Relaxed structures: P-3m1 SnS2(0001) on Fd-3m Si(100)

6 cells of SnS2(0001) on 5 of Si(100), with [11-20] along [011]; the film is strained by +4.8% and +0.9% in the plane and −2.2% along its normal. The learned potential PET-MAD placed the film on the substrate, for up to three pairs of terminations. DFT then relaxed up to 6 Å on each side of the interface, with the rest of the substrate held and the rest of the film rigid, and the same atoms of each slab alone.

The interface (10 H, 48 S, 85 Si and 24 Sn atoms), relaxed in r2SCAN+rVV10:
167
Lattice="3.8403 0 0 0 19.2015 0 0 0 60.48" pbc="T T F"
H 1.923 1.659 7.231
H 1.923 5.5 7.231
H 1.923 9.34 7.231
H 1.923 13.18 7.231
H 1.923 17.021 7.231
H 1.915 3.691 8.381
H 1.915 7.531 8.381
H 1.915 11.371 8.381
H 1.915 15.211 8.381
H 1.915 19.052 8.381
Si 1.92 2.223 8.605
Si 1.92 6.063 8.605
Si 1.92 9.904 8.605
Si 1.92 13.744 8.605
Si 1.92 17.584 8.605
Si 3.839 1.895 9.896
Si 3.839 5.736 9.896
Si 3.839 9.576 9.896
Si 3.839 13.416 9.896
Si 3.839 17.257 9.896
Si 0 3.818 11.253
Si 0 7.658 11.253
Si 0 11.498 11.253
Si 0 15.339 11.253
Si 0 19.179 11.253
Si 1.92 0.002 12.609
Si 1.92 3.842 12.609
Si 1.92 7.683 12.609
Si 1.92 11.523 12.609
Si 1.92 15.363 12.609
Si 1.92 1.92 13.963
Si 1.92 5.76 13.963
Si 1.92 9.601 13.963
Si 1.92 13.441 13.963
Si 1.92 17.281 13.963
Si 0 1.92 15.321
Si 0 5.76 15.321
Si 0 9.601 15.321
Si 0 13.441 15.321
Si 0 17.281 15.321
Si 0 0 16.679
Si 0 3.84 16.679
Si 0 7.681 16.679
Si 0 11.521 16.679
Si 0 15.361 16.679
Si 1.92 0 18.037
Si 1.92 3.84 18.037
Si 1.92 7.681 18.037
Si 1.92 11.521 18.037
Si 1.92 15.361 18.037
Si 1.92 1.92 19.394
Si 1.92 5.76 19.394
Si 1.92 9.601 19.394
Si 1.92 13.441 19.394
Si 1.92 17.281 19.394
Si 0 1.92 20.752
Si 0 5.76 20.752
Si 0 9.601 20.752
Si 0 13.441 20.752
Si 0 17.281 20.752
Si 0 0 22.11
Si 0 3.84 22.11
Si 0 7.681 22.11
Si 0 11.521 22.11
Si 0 15.361 22.11
Si 1.92 0 23.468
Si 1.92 3.84 23.468
Si 1.92 7.681 23.468
Si 1.92 11.521 23.468
Si 1.92 15.361 23.468
Si 1.92 1.92 24.825
Si 1.92 5.76 24.825
Si 1.92 9.601 24.825
Si 1.92 13.441 24.825
Si 1.92 17.281 24.825
Si 0 1.924 26.162
Si 0 5.758 26.163
Si 0 9.624 26.197
Si 0 13.424 26.201
Si 0 17.246 26.203
Si 0 0.006 27.498
Si 3.84 3.843 27.512
Si 0 7.672 27.506
Si 0.001 11.531 27.604
Si 0.001 15.319 27.606
Si 1.92 0.027 28.832
Si 1.92 7.679 28.847
Si 1.919 3.859 28.854
Si 1.921 11.622 28.983
Si 1.921 15.325 29.002
Si 1.919 1.942 30.164
Si 1.92 5.764 30.188
Si 1.921 9.591 30.156
Si 1.922 17.346 30.18
Si 1.922 13.487 30.529
S 3.839 1.966 31.378
S 3.84 5.669 31.404
S 0.001 9.35 31.352
S 0.002 17.52 31.358
S 0.002 12.755 31.505
S 1.923 15.177 32.43
Sn 0.004 14.326 33.902
Sn 1.927 10.696 34.104
Sn 1.929 17.642 34.37
Sn 1.935 4.466 34.644
Sn 0.018 7.618 34.561
Sn 0.015 1.266 34.902
S 1.926 13.083 35.147
S 0.008 16.242 35.518
S 0.008 9.972 35.711
S 1.939 6.658 36.042
S 0.014 3.514 36.134
S 1.935 0.219 36.309
S 1.937 2.43 38.94
S 0.017 5.63 38.94
S 1.937 8.83 38.94
S 0.017 12.031 38.94
S 1.937 15.231 38.94
S 0.017 18.431 38.94
Sn 0.015 1.359 40.369
Sn 1.935 4.559 40.369
Sn 0.015 7.759 40.369
Sn 1.935 10.959 40.369
Sn 0.015 14.16 40.369
Sn 1.935 17.36 40.369
S 1.935 0.286 41.796
S 0.015 3.486 41.796
S 1.935 6.686 41.796
S 0.015 9.886 41.796
S 1.935 13.087 41.796
S 0.015 16.287 41.796
S 1.937 2.43 44.735
S 0.017 5.63 44.735
S 1.937 8.83 44.735
S 0.017 12.031 44.735
S 1.937 15.231 44.735
S 0.017 18.431 44.735
Sn 0.015 1.359 46.163
Sn 1.935 4.559 46.163
Sn 0.015 7.759 46.163
Sn 1.935 10.959 46.163
Sn 0.015 14.16 46.163
Sn 1.935 17.36 46.163
S 1.935 0.286 47.59
S 0.015 3.486 47.59
S 1.935 6.686 47.59
S 0.015 9.886 47.59
S 1.935 13.087 47.59
S 0.015 16.287 47.59
S 1.935 2.432 50.532
S 0.015 5.632 50.532
S 1.935 8.832 50.532
S 0.015 12.033 50.532
S 1.935 15.233 50.532
S 0.015 18.433 50.532
Sn 0.015 1.361 51.961
Sn 1.935 4.562 51.961
Sn 0.015 7.762 51.961
Sn 1.935 10.962 51.961
Sn 0.015 14.162 51.961
Sn 1.935 17.363 51.961
S 1.934 0.288 53.387
S 0.013 3.488 53.387
S 1.934 6.689 53.387
S 0.013 9.889 53.387
S 1.934 13.089 53.387
S 0.013 16.289 53.387

The strained slab of P-3m1 SnS2(0001) alone (48 S and 24 Sn atoms), relaxed in r2SCAN+rVV10:
72
Lattice="3.8403 0 0 0 19.2015 0 0 0 33.6" pbc="T T F"
S 1.956 2.444 6.68
S 0.035 5.644 6.679
S 1.955 8.846 6.678
S 0.035 12.044 6.678
S 1.955 15.244 6.679
S 0.035 18.443 6.68
Sn 0.036 1.371 8.106
Sn 1.956 4.572 8.106
Sn 0.036 7.772 8.106
Sn 1.956 10.973 8.106
Sn 0.035 14.172 8.106
Sn 1.956 17.371 8.106
S 1.955 0.297 9.535
S 0.034 3.499 9.533
S 1.954 6.7 9.534
S 0.034 9.9 9.533
S 1.954 13.101 9.535
S 0.034 16.299 9.535
S 1.956 2.446 12.476
S 0.036 5.646 12.476
S 1.956 8.847 12.476
S 0.036 12.047 12.476
S 1.956 15.247 12.476
S 0.036 18.447 12.476
Sn 0.034 1.375 13.904
Sn 1.954 4.575 13.904
Sn 0.034 7.775 13.904
Sn 1.954 10.976 13.904
Sn 0.034 14.176 13.904
Sn 1.954 17.376 13.904
S 1.954 0.302 15.331
S 0.034 3.502 15.331
S 1.954 6.703 15.331
S 0.034 9.903 15.331
S 1.954 13.103 15.331
S 0.034 16.303 15.331
S 1.956 2.446 18.27
S 0.036 5.646 18.27
S 1.956 8.847 18.27
S 0.036 12.047 18.27
S 1.956 15.247 18.27
S 0.036 18.447 18.27
Sn 0.034 1.375 19.699
Sn 1.954 4.575 19.699
Sn 0.034 7.775 19.699
Sn 1.954 10.976 19.699
Sn 0.034 14.176 19.699
Sn 1.954 17.376 19.699
S 1.954 0.302 21.125
S 0.034 3.502 21.125
S 1.954 6.703 21.125
S 0.034 9.903 21.125
S 1.954 13.103 21.125
S 0.034 16.303 21.125
S 1.954 2.448 24.067
S 0.034 5.648 24.067
S 1.954 8.849 24.067
S 0.034 12.049 24.067
S 1.954 15.249 24.067
S 0.034 18.449 24.067
Sn 0.034 1.378 25.496
Sn 1.954 4.578 25.496
Sn 0.034 7.778 25.496
Sn 1.954 10.978 25.496
Sn 0.034 14.179 25.496
Sn 1.954 17.379 25.496
S 1.952 0.304 26.922
S 0.032 3.505 26.922
S 1.952 6.705 26.922
S 0.032 9.905 26.922
S 1.952 13.105 26.922
S 0.032 16.306 26.922
